Relaxed structures from a DFT study of these cases:
- the reaction MoOF5* + H2 → MoHOF4* + HF on amorphous Al2O3 with 7.2 OH per nm², carrying the product of MoF6 → MoF5* + F* (with one of the surface's O pulled off it and onto the Mo in the product's settled form, so that the unit has no bond to the surface)
- the reaction MoOF5* + H2 → MoHF5(OH)* on amorphous Al2O3 with 7.2 OH per nm², carrying the product of MoF6 → MoF5* + F* (with one of the surface's O pulled off it and onto the Mo in the product's settled form, so that the unit has no bond to the surface)
- H2 adsorbed on amorphous Al2O3 with 7.2 OH per nm², carrying the product of MoF6 → MoF5* + F* (with one of the surface's O pulled off it and onto the Mo in the product's settled form, so that the unit has no bond to the surface)

They can include metastable forms and reference structures, such as a clean host or a free molecule. Learned potentials proposed many of the starting structures, and made any amorphous part.

A slab (Al36F6H14MoO61), relaxed in r2SCAN+rVV10 with the first 52 atoms held:
118
Lattice="10.3634 0 0 -0.0736 10.699 0 0 0 30" pbc="T T F"
H 0.559 4.656 6
H 9.607 0.713 6.198
H 5.632 10.403 6.731
O 0.467 5.129 6.828
O 9.748 10.666 6.761
H 9.216 6.821 7.071
O 5.081 10.394 7.52
H 5.85 3.325 7.611
H 1.074 0.032 7.696
O 8.667 6.339 7.703
O 9.895 2.857 7.856
O 7.309 9.059 7.923
O 7.394 1.112 8.008
O 5.21 2.731 8.013
O 2.407 3.369 8.13
Al 9.449 4.684 8.081
Al 1.776 5.05 8.104
O 2.843 6.349 8.106
Al 8.641 10.293 8.097
O 1.708 0.529 8.281
Al 1.059 2.227 8.485
Al 5.694 1.061 8.626
O 7.882 4.029 8.639
O 9.609 8.793 8.656
Al 8.473 2.212 8.85
Al 5.698 9.097 8.78
Al 8.071 7.672 8.858
O 3.776 9.044 9.201
Al 3.864 3.176 9.336
O 0.419 4.942 9.326
O 9.387 0.712 9.424
Al 3.141 7.388 9.432
O 4.031 1.361 9.509
O 6.329 7.542 9.528
Al 2.936 10.63 9.5
O 5.972 10.427 9.972
Al 6.879 4.149 10.114
O 0.801 2.328 10.245
O 5.134 4.168 10.174
Al 10.305 8.272 10.16
O 1.593 7.613 10.329
O 9.011 7.104 10.36
O 7.605 2.534 10.503
O 2.728 4.054 10.619
Al 0.226 0.58 10.739
O 4.096 6.629 10.674
Al 0.954 4.024 10.781
O 1.936 10.629 10.955
O 7.274 5.504 11.122
Al 5.875 6.843 11.183
O 9.971 9.604 11.252
Al 4.009 4.947 11.604
Al 5.884 10.113 11.631
Al 8.894 5.934 11.703
O 10.083 4.578 11.961
Al 8.009 1.809 12.091
Al 1.997 7.286 12.083
O 9.728 1.305 12.205
O 6.369 8.447 12.189
O 4.389 10.57 12.46
O 6.891 0.527 12.581
O 2.484 5.656 12.586
O 5.237 5.97 12.621
O 0.291 7.454 12.686
Al 2.563 10.426 12.685
O 4.46 3.591 12.806
Al 10.117 9.163 12.908
O 2.752 8.552 13.045
O 7.585 3.079 13.205
O 2.295 1.496 13.293
O 8.648 5.956 13.514
O 0.912 10.267 13.521
Al 0.411 1.256 13.709
Al 5.986 3.367 13.786
Al 9.76 4.404 13.84
Al 3.501 2.563 13.875
Al 7.079 8.527 13.86
Al 5.368 0.249 13.998
O 8.827 8.654 13.968
O 0.122 2.889 14.336
Al 2.288 5.439 14.324
Al 5.14 6.175 14.325
O 5.089 1.916 14.49
Al 9.973 7.083 14.469
O 0.59 5.556 14.586
O 6.508 7.169 14.794
O 3.888 10.018 14.834
O 6.605 9.994 14.787
O 2.858 3.866 14.927
O 6.045 4.746 14.913
O 3.511 6.633 14.882
Al 2.855 8.396 14.925
O 9.455 0.805 14.97
Al 7.649 5.659 15.086
O 0.99 8.093 15.175
O 8.646 4.203 15.356
Al 9.143 2.521 15.589
Al 8.019 10.655 15.648
H 2.524 3.662 15.846
H 3.829 10.192 15.791
O 8.865 6.776 15.942
H 0.877 8.401 16.085
F 2.855 1.328 16.276
O 7.633 1.609 16.284
H 8.561 7.588 16.376
H 6.832 1.965 16.679
O 2.986 8.725 16.67
F 8.426 9.504 16.799
O 10.08 2.61 17.196
H 0.598 3.088 17.217
F 4.666 2.874 17.317
F 2.09 3.483 17.324
H 3.04 8.03 17.325
H 10.238 1.811 17.716
Mo 3.282 1.857 18.049
O 4.201 0.533 18.458
F 1.598 1.196 18.542
F 3.349 2.837 19.6

A slab (Al36F6H16MoO61), relaxed in r2SCAN+rVV10 with the first 52 atoms held:
120
Lattice="10.3634 0 0 -0.0736 10.699 0 0 0 30" pbc="T T F"
H 0.559 4.656 6
H 9.607 0.713 6.198
H 5.632 10.403 6.731
O 0.467 5.129 6.828
O 9.748 10.666 6.761
H 9.216 6.821 7.071
O 5.081 10.394 7.52
H 5.85 3.325 7.611
H 1.074 0.032 7.696
O 8.667 6.339 7.703
O 9.895 2.857 7.856
O 7.309 9.059 7.923
O 7.394 1.112 8.008
O 5.21 2.731 8.013
O 2.407 3.369 8.13
Al 9.449 4.684 8.081
Al 1.776 5.05 8.104
O 2.843 6.349 8.106
Al 8.641 10.293 8.097
O 1.708 0.529 8.281
Al 1.059 2.227 8.485
Al 5.694 1.061 8.626
O 7.882 4.029 8.639
O 9.609 8.793 8.656
Al 8.473 2.212 8.85
Al 5.698 9.097 8.78
Al 8.071 7.672 8.858
O 3.776 9.044 9.201
Al 3.864 3.176 9.336
O 0.419 4.942 9.326
O 9.387 0.712 9.424
Al 3.141 7.388 9.432
O 4.031 1.361 9.509
O 6.329 7.542 9.528
Al 2.936 10.63 9.5
O 5.972 10.427 9.972
Al 6.879 4.149 10.114
O 0.801 2.328 10.245
O 5.134 4.168 10.174
Al 10.305 8.272 10.16
O 1.593 7.613 10.329
O 9.011 7.104 10.36
O 7.605 2.534 10.503
O 2.728 4.054 10.619
Al 0.226 0.58 10.739
O 4.096 6.629 10.674
Al 0.954 4.024 10.781
O 1.936 10.629 10.955
O 7.274 5.504 11.122
Al 5.875 6.843 11.183
O 9.971 9.604 11.252
Al 4.009 4.947 11.604
Al 5.888 10.108 11.628
Al 8.893 5.934 11.703
O 10.083 4.578 11.962
Al 8.007 1.809 12.091
Al 1.993 7.284 12.083
O 9.726 1.303 12.204
O 6.371 8.444 12.186
O 4.391 10.567 12.445
O 6.889 0.526 12.582
O 2.483 5.657 12.591
O 5.24 5.968 12.62
O 0.287 7.457 12.69
Al 2.567 10.423 12.693
O 4.456 3.594 12.806
Al 10.113 9.168 12.909
O 2.748 8.549 13.044
O 7.58 3.076 13.208
O 2.29 1.501 13.289
O 8.646 5.957 13.514
O 0.912 10.266 13.524
Al 0.407 1.255 13.709
Al 5.981 3.37 13.786
Al 9.761 4.405 13.842
Al 3.492 2.572 13.873
Al 7.075 8.525 13.858
Al 5.365 0.258 13.983
O 8.821 8.66 13.969
O 0.117 2.886 14.337
Al 2.288 5.455 14.333
Al 5.138 6.177 14.322
O 5.079 1.919 14.489
Al 9.973 7.084 14.47
O 0.587 5.553 14.588
O 6.506 7.17 14.797
O 6.583 9.989 14.782
O 3.839 10.051 14.801
O 2.859 3.876 14.933
O 6.042 4.748 14.914
O 3.518 6.649 14.879
Al 2.833 8.405 14.927
O 9.441 0.802 14.962
Al 7.647 5.659 15.086
O 0.984 8.087 15.183
O 8.643 4.203 15.356
Al 9.13 2.518 15.58
Al 8.003 10.652 15.638
H 3.634 10.369 15.695
H 2.531 3.667 15.85
O 8.862 6.777 15.941
H 0.941 8.236 16.141
F 2.819 1.326 16.248
O 7.617 1.608 16.271
H 8.562 7.59 16.376
H 6.816 1.963 16.666
O 2.826 8.69 16.683
F 8.383 9.504 16.801
O 10.067 2.597 17.193
H 0.579 3.077 17.222
F 4.661 2.826 17.325
F 2.101 3.451 17.35
H 3.576 8.552 17.26
H 10.227 1.79 17.702
Mo 3.264 1.816 18.038
O 4.159 0.45 18.37
F 1.578 1.167 18.529
F 3.376 2.728 19.624
H 5.897 7.137 22.236
H 5.347 7.54 22.528

A slab (Al36F6H16MoO61), relaxed in r2SCAN+rVV10 with the first 52 atoms held:
120
Lattice="10.3634 0 0 -0.0736 10.699 0 0 0 30" pbc="T T F"
H 0.559 4.656 6
H 9.607 0.713 6.198
H 5.632 10.403 6.731
O 0.467 5.129 6.828
O 9.748 10.666 6.761
H 9.216 6.821 7.071
O 5.081 10.394 7.52
H 5.85 3.325 7.611
H 1.074 0.032 7.696
O 8.667 6.339 7.703
O 9.895 2.857 7.856
O 7.309 9.059 7.923
O 7.394 1.112 8.008
O 5.21 2.731 8.013
O 2.407 3.369 8.13
Al 9.449 4.684 8.081
Al 1.776 5.05 8.104
O 2.843 6.349 8.106
Al 8.641 10.293 8.097
O 1.708 0.529 8.281
Al 1.059 2.227 8.485
Al 5.694 1.061 8.626
O 7.882 4.029 8.639
O 9.609 8.793 8.656
Al 8.473 2.212 8.85
Al 5.698 9.097 8.78
Al 8.071 7.672 8.858
O 3.776 9.044 9.201
Al 3.864 3.176 9.336
O 0.419 4.942 9.326
O 9.387 0.712 9.424
Al 3.141 7.388 9.432
O 4.031 1.361 9.509
O 6.329 7.542 9.528
Al 2.936 10.63 9.5
O 5.972 10.427 9.972
Al 6.879 4.149 10.114
O 0.801 2.328 10.245
O 5.134 4.168 10.174
Al 10.305 8.272 10.16
O 1.593 7.613 10.329
O 9.011 7.104 10.36
O 7.605 2.534 10.503
O 2.728 4.054 10.619
Al 0.226 0.58 10.739
O 4.096 6.629 10.674
Al 0.954 4.024 10.781
O 1.936 10.629 10.955
O 7.274 5.504 11.122
Al 5.875 6.843 11.183
O 9.971 9.604 11.252
Al 4.009 4.947 11.604
Al 5.892 10.106 11.625
Al 8.892 5.934 11.704
O 10.083 4.579 11.964
Al 8.006 1.809 12.091
Al 1.992 7.283 12.084
O 9.723 1.302 12.203
O 6.373 8.442 12.185
O 4.392 10.565 12.431
O 6.888 0.526 12.582
O 2.48 5.654 12.589
O 5.24 5.968 12.619
O 0.287 7.46 12.695
Al 2.569 10.42 12.703
O 4.457 3.596 12.803
Al 10.109 9.17 12.909
O 2.747 8.544 13.046
O 7.578 3.074 13.21
O 2.283 1.505 13.287
O 8.646 5.959 13.515
O 0.908 10.265 13.529
Al 0.402 1.254 13.708
Al 5.978 3.37 13.786
Al 9.761 4.407 13.844
Al 3.487 2.576 13.863
Al 7.071 8.525 13.857
Al 5.352 0.261 13.972
O 8.817 8.665 13.973
O 0.111 2.884 14.339
Al 2.288 5.453 14.332
Al 5.137 6.176 14.322
O 5.07 1.92 14.485
Al 9.976 7.087 14.474
O 0.588 5.555 14.591
O 6.504 7.169 14.797
O 6.559 9.986 14.778
O 3.787 10.089 14.769
O 2.855 3.872 14.932
O 6.041 4.747 14.914
O 3.517 6.645 14.873
Al 2.833 8.405 14.931
O 9.426 0.8 14.96
Al 7.646 5.66 15.085
O 0.988 8.088 15.199
O 8.642 4.206 15.357
Al 9.121 2.518 15.577
H 3.543 10.465 15.631
Al 7.98 10.658 15.631
H 2.527 3.661 15.848
O 8.861 6.781 15.942
H 0.909 8.248 16.153
F 2.8 1.296 16.287
O 7.601 1.616 16.262
H 8.555 7.592 16.375
H 6.801 1.974 16.658
O 2.883 8.668 16.684
F 8.333 9.512 16.805
O 10.06 2.589 17.19
H 0.573 3.066 17.221
H 3.686 8.645 17.203
F 4.655 2.807 17.325
F 2.097 3.443 17.349
H 10.212 1.785 17.706
Mo 3.256 1.823 18.069
H 0.05 8.814 18.096
H 0.797 8.782 18.103
O 4.14 0.456 18.421
F 1.568 1.194 18.577
F 3.384 2.767 19.634

A slab (Al36F6H14MoO61), relaxed in r2SCAN+rVV10 with the first 52 atoms held:
118
Lattice="10.3634 0 0 -0.0736 10.699 0 0 0 30" pbc="T T F"
H 0.559 4.656 6
H 9.607 0.713 6.198
H 5.632 10.403 6.731
O 0.467 5.129 6.828
O 9.748 10.666 6.761
H 9.216 6.821 7.071
O 5.081 10.394 7.52
H 5.85 3.325 7.611
H 1.074 0.032 7.696
O 8.667 6.339 7.703
O 9.895 2.857 7.856
O 7.309 9.059 7.923
O 7.394 1.112 8.008
O 5.21 2.731 8.013
O 2.407 3.369 8.13
Al 9.449 4.684 8.081
Al 1.776 5.05 8.104
O 2.843 6.349 8.106
Al 8.641 10.293 8.097
O 1.708 0.529 8.281
Al 1.059 2.227 8.485
Al 5.694 1.061 8.626
O 7.882 4.029 8.639
O 9.609 8.793 8.656
Al 8.473 2.212 8.85
Al 5.698 9.097 8.78
Al 8.071 7.672 8.858
O 3.776 9.044 9.201
Al 3.864 3.176 9.336
O 0.419 4.942 9.326
O 9.387 0.712 9.424
Al 3.141 7.388 9.432
O 4.031 1.361 9.509
O 6.329 7.542 9.528
Al 2.936 10.63 9.5
O 5.972 10.427 9.972
Al 6.879 4.149 10.114
O 0.801 2.328 10.245
O 5.134 4.168 10.174
Al 10.305 8.272 10.16
O 1.593 7.613 10.329
O 9.011 7.104 10.36
O 7.605 2.534 10.503
O 2.728 4.054 10.619
Al 0.226 0.58 10.739
O 4.096 6.629 10.674
Al 0.954 4.024 10.781
O 1.936 10.629 10.955
O 7.274 5.504 11.122
Al 5.875 6.843 11.183
O 9.971 9.604 11.252
Al 4.009 4.947 11.604
Al 5.89 10.108 11.627
Al 8.893 5.934 11.704
O 10.083 4.578 11.963
Al 8.007 1.809 12.091
Al 1.992 7.284 12.084
O 9.725 1.303 12.203
O 6.371 8.443 12.185
O 4.392 10.566 12.441
O 6.891 0.525 12.582
O 2.482 5.656 12.591
O 5.24 5.968 12.619
O 0.286 7.457 12.691
Al 2.568 10.422 12.696
O 4.456 3.594 12.805
Al 10.111 9.168 12.909
O 2.747 8.548 13.044
O 7.579 3.075 13.208
O 2.288 1.503 13.288
O 8.645 5.957 13.514
O 0.911 10.265 13.526
Al 0.405 1.255 13.708
Al 5.98 3.369 13.786
Al 9.761 4.405 13.842
Al 3.49 2.573 13.87
Al 7.073 8.524 13.857
Al 5.359 0.259 13.981
O 8.819 8.661 13.968
O 0.114 2.885 14.338
Al 2.288 5.456 14.333
Al 5.136 6.177 14.323
O 5.076 1.919 14.488
Al 9.972 7.084 14.471
O 0.587 5.553 14.589
O 6.504 7.169 14.796
O 6.574 9.987 14.782
O 3.818 10.067 14.791
O 2.858 3.877 14.933
O 6.04 4.747 14.914
O 3.517 6.65 14.877
Al 2.83 8.407 14.93
O 9.435 0.801 14.96
Al 7.645 5.659 15.086
O 0.982 8.085 15.186
O 8.642 4.204 15.356
Al 9.125 2.517 15.578
Al 7.997 10.651 15.635
H 3.586 10.421 15.665
H 2.532 3.667 15.849
O 8.86 6.777 15.941
H 0.936 8.237 16.143
F 2.811 1.323 16.257
O 7.612 1.607 16.269
H 8.559 7.59 16.376
H 6.813 1.962 16.67
O 2.823 8.684 16.683
F 8.377 9.502 16.797
O 10.062 2.597 17.19
H 0.569 3.085 17.219
F 4.66 2.813 17.335
H 3.589 8.632 17.252
F 2.103 3.451 17.353
H 10.235 1.791 17.698
Mo 3.253 1.819 18.05
O 4.132 0.442 18.383
F 1.561 1.179 18.538
F 3.371 2.733 19.634

A slab (Al36F5H15MoO61), relaxed in r2SCAN+rVV10 with the first 52 atoms held:
118
Lattice="10.3634 0 0 -0.0736 10.699 0 0 0 30" pbc="T T F"
H 0.559 4.656 6
H 9.607 0.713 6.198
H 5.632 10.403 6.731
O 0.467 5.129 6.828
O 9.748 10.666 6.761
H 9.216 6.821 7.071
O 5.081 10.394 7.52
H 5.85 3.325 7.611
H 1.074 0.032 7.696
O 8.667 6.339 7.703
O 9.895 2.857 7.856
O 7.309 9.059 7.923
O 7.394 1.112 8.008
O 5.21 2.731 8.013
O 2.407 3.369 8.13
Al 9.449 4.684 8.081
Al 1.776 5.05 8.104
O 2.843 6.349 8.106
Al 8.641 10.293 8.097
O 1.708 0.529 8.281
Al 1.059 2.227 8.485
Al 5.694 1.061 8.626
O 7.882 4.029 8.639
O 9.609 8.793 8.656
Al 8.473 2.212 8.85
Al 5.698 9.097 8.78
Al 8.071 7.672 8.858
O 3.776 9.044 9.201
Al 3.864 3.176 9.336
O 0.419 4.942 9.326
O 9.387 0.712 9.424
Al 3.141 7.388 9.432
O 4.031 1.361 9.509
O 6.329 7.542 9.528
Al 2.936 10.63 9.5
O 5.972 10.427 9.972
Al 6.879 4.149 10.114
O 0.801 2.328 10.245
O 5.134 4.168 10.174
Al 10.305 8.272 10.16
O 1.593 7.613 10.329
O 9.011 7.104 10.36
O 7.605 2.534 10.503
O 2.728 4.054 10.619
Al 0.226 0.58 10.739
O 4.096 6.629 10.674
Al 0.954 4.024 10.781
O 1.936 10.629 10.955
O 7.274 5.504 11.122
Al 5.875 6.843 11.183
O 9.971 9.604 11.252
Al 4.009 4.947 11.604
Al 5.865 10.114 11.629
Al 8.893 5.935 11.7
O 10.102 4.603 11.962
Al 8.011 1.827 12.1
Al 2.028 7.308 12.086
O 9.728 1.308 12.203
O 6.387 8.467 12.202
O 4.399 10.641 12.493
O 6.901 0.521 12.566
O 2.523 5.69 12.622
O 5.245 5.986 12.629
Al 2.578 10.513 12.621
O 0.336 7.472 12.688
O 4.394 3.612 12.892
Al 10.184 9.186 12.908
O 2.765 8.62 13.018
O 2.274 1.597 13.094
O 7.554 3.103 13.19
O 8.684 5.979 13.513
O 0.97 10.306 13.536
Al 0.465 1.314 13.672
Al 5.957 3.405 13.785
Al 9.813 4.457 13.842
Al 7.147 8.569 13.869
Al 5.543 0.272 13.978
Al 3.481 2.465 14.005
O 8.906 8.656 13.974
O 0.175 2.945 14.304
Al 5.165 6.241 14.331
Al 2.344 5.45 14.36
O 5.172 1.91 14.487
Al 10.013 7.117 14.476
O 0.643 5.603 14.611
O 6.555 7.208 14.794
O 4.394 9.6 14.787
O 6.811 10.064 14.798
O 6.058 4.794 14.923
O 3.523 6.717 14.934
Al 2.891 8.489 14.867
O 9.551 0.859 14.961
O 2.909 3.886 15.034
Al 7.676 5.682 15.08
O 1.032 8.136 15.211
O 8.687 4.229 15.35
F 2.865 1.265 15.478
Al 9.211 2.558 15.582
H 4.704 9.617 15.704
Al 8.178 10.684 15.705
H 0.733 8.859 15.779
H 2.653 3.58 15.924
O 8.901 6.783 15.944
O 7.753 1.616 16.333
H 8.621 7.596 16.393
O 2.834 9.282 16.588
H 6.927 1.888 16.739
F 8.617 9.487 16.797
O 4.757 0.515 17.088
F 1.12 0.468 17.233
O 10.201 2.577 17.159
H 0.38 1.724 17.263
H 0.439 3.308 17.333
H 2.369 8.825 17.299
Mo 3.117 0.627 17.446
F 2.664 2.548 17.484
H 3.559 1.328 18.88
F 2.734 10.127 18.889

A slab (Al36F6H16MoO61), relaxed in r2SCAN+rVV10 with the first 52 atoms held:
120
Lattice="10.3634 0 0 -0.0736 10.699 0 0 0 30" pbc="T T F"
H 0.559 4.656 6
H 9.607 0.713 6.198
H 5.632 10.403 6.731
O 0.467 5.129 6.828
O 9.748 10.666 6.761
H 9.216 6.821 7.071
O 5.081 10.394 7.52
H 5.85 3.325 7.611
H 1.074 0.032 7.696
O 8.667 6.339 7.703
O 9.895 2.857 7.856
O 7.309 9.059 7.923
O 7.394 1.112 8.008
O 5.21 2.731 8.013
O 2.407 3.369 8.13
Al 9.449 4.684 8.081
Al 1.776 5.05 8.104
O 2.843 6.349 8.106
Al 8.641 10.293 8.097
O 1.708 0.529 8.281
Al 1.059 2.227 8.485
Al 5.694 1.061 8.626
O 7.882 4.029 8.639
O 9.609 8.793 8.656
Al 8.473 2.212 8.85
Al 5.698 9.097 8.78
Al 8.071 7.672 8.858
O 3.776 9.044 9.201
Al 3.864 3.176 9.336
O 0.419 4.942 9.326
O 9.387 0.712 9.424
Al 3.141 7.388 9.432
O 4.031 1.361 9.509
O 6.329 7.542 9.528
Al 2.936 10.63 9.5
O 5.972 10.427 9.972
Al 6.879 4.149 10.114
O 0.801 2.328 10.245
O 5.134 4.168 10.174
Al 10.305 8.272 10.16
O 1.593 7.613 10.329
O 9.011 7.104 10.36
O 7.605 2.534 10.503
O 2.728 4.054 10.619
Al 0.226 0.58 10.739
O 4.096 6.629 10.674
Al 0.954 4.024 10.781
O 1.936 10.629 10.955
O 7.274 5.504 11.122
Al 5.875 6.843 11.183
O 9.971 9.604 11.252
Al 4.009 4.947 11.604
Al 5.888 10.109 11.628
Al 8.893 5.934 11.703
O 10.083 4.578 11.962
Al 8.008 1.809 12.091
Al 1.994 7.285 12.083
O 9.726 1.303 12.204
O 6.371 8.445 12.187
O 4.391 10.568 12.448
O 6.89 0.526 12.582
O 2.484 5.658 12.591
O 5.24 5.968 12.619
O 0.288 7.457 12.689
Al 2.567 10.424 12.691
O 4.456 3.593 12.807
Al 10.114 9.167 12.908
O 2.748 8.55 13.044
O 7.58 3.077 13.207
O 2.291 1.501 13.29
O 8.647 5.957 13.514
O 0.912 10.266 13.524
Al 0.408 1.255 13.709
Al 5.981 3.37 13.786
Al 9.762 4.405 13.842
Al 3.493 2.571 13.875
Al 7.076 8.526 13.858
Al 5.367 0.257 13.985
O 8.823 8.658 13.968
O 0.118 2.887 14.337
Al 2.289 5.454 14.333
Al 5.139 6.178 14.322
O 5.081 1.918 14.489
Al 9.974 7.084 14.469
O 0.588 5.554 14.588
O 6.507 7.17 14.797
O 3.848 10.045 14.806
O 6.588 9.991 14.784
O 2.861 3.877 14.934
O 6.043 4.748 14.914
O 3.519 6.649 14.879
Al 2.835 8.404 14.926
O 9.443 0.803 14.964
Al 7.648 5.659 15.086
O 0.985 8.087 15.182
O 8.644 4.203 15.356
Al 9.133 2.519 15.582
Al 8.007 10.653 15.641
H 3.653 10.35 15.707
H 2.534 3.669 15.851
O 8.864 6.777 15.941
H 0.943 8.236 16.14
F 2.822 1.331 16.242
O 7.622 1.608 16.276
H 8.564 7.591 16.374
H 6.82 1.964 16.671
O 2.828 8.691 16.684
F 8.389 9.503 16.801
O 10.072 2.599 17.193
H 0.583 3.082 17.222
F 4.665 2.825 17.324
H 3.57 8.526 17.263
F 2.106 3.453 17.351
H 10.238 1.792 17.7
Mo 3.267 1.814 18.034
O 4.16 0.446 18.362
F 1.58 1.165 18.522
F 3.379 2.721 19.622
H 6.414 7.063 21.8
H 5.842 7.102 22.269

A slab (Al36F6H16MoO61), relaxed in r2SCAN+rVV10 with the first 52 atoms held:
120
Lattice="10.3634 0 0 -0.0736 10.699 0 0 0 30" pbc="T T F"
H 0.559 4.656 6
H 9.607 0.713 6.198
H 5.632 10.403 6.731
O 0.467 5.129 6.828
O 9.748 10.666 6.761
H 9.216 6.821 7.071
O 5.081 10.394 7.52
H 5.85 3.325 7.611
H 1.074 0.032 7.696
O 8.667 6.339 7.703
O 9.895 2.857 7.856
O 7.309 9.059 7.923
O 7.394 1.112 8.008
O 5.21 2.731 8.013
O 2.407 3.369 8.13
Al 9.449 4.684 8.081
Al 1.776 5.05 8.104
O 2.843 6.349 8.106
Al 8.641 10.293 8.097
O 1.708 0.529 8.281
Al 1.059 2.227 8.485
Al 5.694 1.061 8.626
O 7.882 4.029 8.639
O 9.609 8.793 8.656
Al 8.473 2.212 8.85
Al 5.698 9.097 8.78
Al 8.071 7.672 8.858
O 3.776 9.044 9.201
Al 3.864 3.176 9.336
O 0.419 4.942 9.326
O 9.387 0.712 9.424
Al 3.141 7.388 9.432
O 4.031 1.361 9.509
O 6.329 7.542 9.528
Al 2.936 10.63 9.5
O 5.972 10.427 9.972
Al 6.879 4.149 10.114
O 0.801 2.328 10.245
O 5.134 4.168 10.174
Al 10.305 8.272 10.16
O 1.593 7.613 10.329
O 9.011 7.104 10.36
O 7.605 2.534 10.503
O 2.728 4.054 10.619
Al 0.226 0.58 10.739
O 4.096 6.629 10.674
Al 0.954 4.024 10.781
O 1.936 10.629 10.955
O 7.274 5.504 11.122
Al 5.875 6.843 11.183
O 9.971 9.604 11.252
Al 4.009 4.947 11.604
Al 5.891 10.106 11.625
Al 8.893 5.934 11.704
O 10.083 4.578 11.964
Al 8.006 1.809 12.091
Al 1.991 7.283 12.084
O 9.723 1.302 12.203
O 6.373 8.442 12.184
O 4.391 10.565 12.431
O 6.888 0.526 12.582
O 2.48 5.654 12.589
O 5.24 5.968 12.619
O 0.286 7.46 12.695
Al 2.569 10.42 12.702
O 4.456 3.596 12.803
Al 10.109 9.169 12.909
O 2.747 8.544 13.046
O 7.578 3.074 13.21
O 2.283 1.504 13.287
O 8.646 5.958 13.515
O 0.908 10.265 13.529
Al 0.401 1.254 13.708
Al 5.978 3.37 13.786
Al 9.761 4.406 13.844
Al 3.487 2.576 13.863
Al 7.071 8.524 13.857
Al 5.352 0.261 13.972
O 8.817 8.664 13.972
O 0.111 2.884 14.339
Al 2.287 5.453 14.332
Al 5.137 6.176 14.322
O 5.07 1.92 14.485
Al 9.975 7.087 14.474
O 0.587 5.555 14.59
O 6.504 7.169 14.797
O 6.559 9.986 14.778
O 3.788 10.088 14.77
O 2.855 3.872 14.932
O 6.041 4.747 14.914
O 3.517 6.645 14.873
Al 2.832 8.405 14.931
O 9.425 0.8 14.96
Al 7.646 5.66 15.085
O 0.987 8.088 15.198
O 8.642 4.206 15.357
Al 9.121 2.518 15.578
H 3.544 10.464 15.632
Al 7.98 10.658 15.631
H 2.527 3.661 15.848
O 8.86 6.78 15.942
H 0.909 8.248 16.152
F 2.801 1.298 16.285
O 7.601 1.616 16.263
H 8.554 7.592 16.374
H 6.801 1.974 16.659
O 2.88 8.668 16.684
F 8.332 9.512 16.805
O 10.06 2.588 17.19
H 0.574 3.065 17.221
H 3.682 8.65 17.204
F 4.656 2.809 17.324
F 2.098 3.442 17.35
H 10.214 1.783 17.704
Mo 3.258 1.822 18.067
H 0.041 8.82 18.095
H 0.787 8.792 18.102
O 4.145 0.455 18.416
F 1.571 1.191 18.576
F 3.386 2.763 19.634

A slab (Al36F6H14MoO61), relaxed in r2SCAN+rVV10 with the first 52 atoms held:
118
Lattice="10.3634 0 0 -0.0736 10.699 0 0 0 30" pbc="T T F"
H 0.559 4.656 6
H 9.607 0.713 6.198
H 5.632 10.403 6.731
O 0.467 5.129 6.828
O 9.748 10.666 6.761
H 9.216 6.821 7.071
O 5.081 10.394 7.52
H 5.85 3.325 7.611
H 1.074 0.032 7.696
O 8.667 6.339 7.703
O 9.895 2.857 7.856
O 7.309 9.059 7.923
O 7.394 1.112 8.008
O 5.21 2.731 8.013
O 2.407 3.369 8.13
Al 9.449 4.684 8.081
Al 1.776 5.05 8.104
O 2.843 6.349 8.106
Al 8.641 10.293 8.097
O 1.708 0.529 8.281
Al 1.059 2.227 8.485
Al 5.694 1.061 8.626
O 7.882 4.029 8.639
O 9.609 8.793 8.656
Al 8.473 2.212 8.85
Al 5.698 9.097 8.78
Al 8.071 7.672 8.858
O 3.776 9.044 9.201
Al 3.864 3.176 9.336
O 0.419 4.942 9.326
O 9.387 0.712 9.424
Al 3.141 7.388 9.432
O 4.031 1.361 9.509
O 6.329 7.542 9.528
Al 2.936 10.63 9.5
O 5.972 10.427 9.972
Al 6.879 4.149 10.114
O 0.801 2.328 10.245
O 5.134 4.168 10.174
Al 10.305 8.272 10.16
O 1.593 7.613 10.329
O 9.011 7.104 10.36
O 7.605 2.534 10.503
O 2.728 4.054 10.619
Al 0.226 0.58 10.739
O 4.096 6.629 10.674
Al 0.954 4.024 10.781
O 1.936 10.629 10.955
O 7.274 5.504 11.122
Al 5.875 6.843 11.183
O 9.971 9.604 11.252
Al 4.009 4.947 11.604
Al 5.881 10.113 11.632
Al 8.894 5.933 11.703
O 10.084 4.578 11.961
Al 8.009 1.809 12.092
Al 1.999 7.287 12.083
O 9.729 1.305 12.205
O 6.369 8.448 12.19
O 4.388 10.572 12.467
O 6.89 0.527 12.58
O 2.485 5.657 12.585
O 5.238 5.97 12.62
O 0.293 7.455 12.685
Al 2.562 10.427 12.68
O 4.459 3.591 12.808
Al 10.12 9.164 12.907
O 2.753 8.555 13.046
O 7.586 3.08 13.205
O 2.298 1.496 13.292
O 8.649 5.956 13.513
O 0.915 10.268 13.519
Al 0.414 1.258 13.709
Al 5.986 3.368 13.786
Al 9.761 4.405 13.84
Al 3.503 2.562 13.88
Al 7.082 8.528 13.86
Al 5.377 0.248 14.003
O 8.831 8.652 13.967
O 0.125 2.891 14.334
Al 2.29 5.44 14.323
Al 5.142 6.177 14.325
O 5.093 1.915 14.492
Al 9.975 7.084 14.468
O 0.591 5.557 14.585
O 6.511 7.169 14.794
O 6.62 9.998 14.789
O 2.861 3.869 14.93
O 6.046 4.748 14.913
O 3.513 6.634 14.88
Al 2.858 8.396 14.925
O 3.921 9.994 14.851
O 9.463 0.807 14.971
Al 7.65 5.659 15.086
O 0.992 8.096 15.173
O 8.648 4.203 15.356
Al 9.148 2.523 15.59
Al 8.031 10.654 15.65
H 2.529 3.667 15.849
H 3.89 10.131 15.816
O 8.868 6.776 15.941
H 0.885 8.402 16.083
F 2.841 1.335 16.24
O 7.642 1.606 16.289
H 8.567 7.588 16.377
H 6.84 1.96 16.684
O 2.974 8.716 16.676
F 8.443 9.5 16.797
O 10.086 2.611 17.196
H 0.601 3.092 17.218
F 4.666 2.853 17.312
F 2.097 3.476 17.329
H 3.049 8.012 17.318
H 10.253 1.806 17.707
Mo 3.276 1.828 18.021
O 4.191 0.49 18.397
F 1.59 1.166 18.507
F 3.35 2.771 19.594
